Relaxed surfaces of SrBa2Os3Ir3B6 (Cmme)

Miller indices refer to the conventional cell with roughly a = 33.0 Å, b = 5.7 Å, c = 5.7 Å. A slab's termination, or an adsorbate's site, needn't be the most stable one. Unless it was free, the lattice is the bulk crystal's, which may come from another functional.

A (100) slab (12 B, 4 Ba, 6 Ir, 6 Os and 2 Sr atoms), relaxed in r2SCAN with the first 12 atoms held:
30
Lattice="5.6532 0 0 0 5.6508 0 0 0 32.4198" pbc="T T F"
Sr 4.254 1.413 13.375
Sr 1.4 4.238 13.375
B 1.384 1.413 15.35
B 4.27 4.238 15.35
Os 0 0 16.008
Ir 2.827 0 15.998
Os 0 2.825 16.008
Ir 2.827 2.825 15.998
B 4.268 1.413 16.686
B 1.386 4.238 16.686
Ba 1.411 1.413 18.85
Ba 4.242 4.238 18.85
Ba 4.271 4.238 8.213
B 4.263 1.413 10.12
B 1.394 4.238 10.107
Os 0.007 0.006 10.736
Os 0.007 2.819 10.736
Ir 2.819 0.005 10.753
Ir 2.819 2.821 10.753
B 1.39 1.413 11.412
B 4.283 4.238 11.397
B 4.266 1.413 20.994
B 1.377 4.238 21.015
Ir 2.838 0.004 21.681
Os 5.65 0.006 21.689
Ir 2.838 2.821 21.681
Os 5.65 2.819 21.689
B 1.395 1.413 22.302
B 4.264 4.238 22.315
Ba 1.389 4.238 24.207

A (100) slab (12 B, 4 Ba, 6 Ir, 6 Os and 2 Sr atoms), relaxed in r2SCAN with the first 10 atoms held:
30
Lattice="5.6532 0 0 0 5.6508 0 0 0 30.2602" pbc="T T F"
Sr 1.4 1.413 13.375
Sr 4.254 4.238 13.375
B 4.27 1.413 15.35
B 1.384 4.238 15.35
Os 0 0 16.008
Ir 2.827 0 15.998
Os 0 2.825 16.008
Ir 2.827 2.825 15.998
B 1.386 1.413 16.686
B 4.268 4.238 16.686
Ba 4.241 1.413 8.061
Ba 1.412 4.238 8.061
B 1.382 1.413 9.992
B 4.272 4.238 9.992
Os 0 0 10.741
Ir 2.827 0 10.746
Os 0 2.825 10.741
Ir 2.827 2.825 10.746
B 4.268 1.413 11.395
B 1.386 4.238 11.395
Ba 4.251 1.413 18.859
Ba 1.402 4.238 18.859
B 1.393 1.413 21.029
B 4.26 4.238 21.029
Os 0 0 21.649
Os 0 2.825 21.649
Ir 2.827 0 21.654
Ir 2.827 2.825 21.654
B 4.26 1.413 22.254
B 1.393 4.238 22.254
